Relaxed crystal structures

WMoO6 (Pm), relaxed in r2SCAN+rVV10:
{"group": "Pm", "cell": {"a": 3.834, "b": 3.703, "c": 7.119, "beta": 103.6}, "sites": [["Mo", "1a", 0.163, 0, 0.21], ["O", "1a", 0.2347, 0, 0.4497], ["O", "1a", 0.5991, 0, 0.1722], ["O", "1a", 0.946, 0, 0.8613], ["W", "1b", 0.8604, 0.5, 0.7878], ["O", "1b", 0.7786, 0.5, 0.544], ["O", "1b", 0.4103, 0.5, 0.8232], ["O", "1b", 0.0607, 0.5, 0.1309]]}

Mo2O5F2 (Cm), relaxed in r2SCAN+rVV10:
{"group": "Cm", "cell": {"a": 5.415, "b": 5.391, "c": 8.661, "beta": 107.36}, "sites": [["Mo", "2a", 0.05, 0, 0.996], ["Mo", "2a", 0.2536, 0, 0.512], ["O", "4b", 0.2484, 0.2499, 0.0028], ["O", "4b", 0.4416, 0.2533, 0.47], ["O", "2a", 0.3347, 0, 0.7148], ["F", "2a", 0.8663, 0, 0.7819], ["F", "2a", 0.0758, 0, 0.2186]]}

Mo3O8F2 (P1), relaxed in r2SCAN:
{"group": "P1", "cell": {"a": 3.966, "b": 3.75, "c": 11.507, "alpha": 99.39, "beta": 88.74, "gamma": 89.74}, "sites": [["Mo", "1a", 0.068, 0.314, 0.128], ["Mo", "1a", 0.9188, 0.6904, 0.8799], ["Mo", "1a", 0.5804, 0.0735, 0.5036], ["O", "1a", 0.0073, 0.3866, 0.2739], ["O", "1a", 0.9784, 0.6164, 0.7339], ["O", "1a", 0.5043, 0.3054, 0.1112], ["O", "1a", 0.4825, 0.699, 0.8967], ["O", "1a", -0.0079, 0.2123, 0.9244], ["O", "1a", 0.9947, 0.7919, 0.0835], ["O", "1a", 0.0078, 0.0388, 0.5036], ["O", "1a", 0.5058, 0.5288, 0.5036], ["F", "1a", 0.5028, 0.9201, 0.3451], ["F", "1a", 0.4826, 0.0788, 0.6622]]}

Mo2O5F2 (Fmm2), relaxed in r2SCAN:
{"group": "Fmm2", "cell": {"a": 5.568, "b": 15.761, "c": 5.622}, "sites": [["Mo", "8c", 0, 0.1158, 0], ["O", "4a", 0, 0, 0.0822], ["O", "16e", 0.2412, 0.116, 0.8096], ["F", "8c", 0, 0.2288, 0.0932]]}

Mo2O6·H2O (Cm), relaxed in r2SCAN:
{"group": "Cm", "cell": {"a": 19.203, "b": 3.682, "c": 3.943, "beta": 95.96}, "sites": [["Mo", "2a", 0, 0, 0], ["Mo", "2a", 0.2071, 0, 0.1092], ["O", "2a", 0.0099, 0, 0.5684], ["O", "2a", 0.1173, 0, 0.1152], ["O", "2a", 0.2156, 0, 0.678], ["O", "2a", 0.3239, 0, 0.2403], ["O", "2a", 0.5164, 0, 0.0856], ["O", "2a", 0.7258, 0, 0.1932], ["O", "2a", 0.9103, 0, 0.0051], ["H", "4b", 0.3496, 0.2081, 0.1631]]}

MoO3·H2O (P1), relaxed in r2SCAN+rVV10:
{"group": "P1", "cell": {"a": 3.83, "b": 3.815, "c": 5.675, "alpha": 108.91, "beta": 104.16, "gamma": 89.78}, "sites": [["Mo", "1a", 0.052, 0.027, 0], ["O", "1a", 0.4916, 0.9609, 0.9621], ["O", "1a", 0.9823, 0.4578, 0.9455], ["O", "1a", 0.1149, 0.1465, 0.33], ["O", "1a", 0.8381, 0.7697, 0.5745], ["H", "1a", 0.9299, 0.9201, 0.487], ["H", "1a", 0.9279, 0.5257, 0.5064]]}
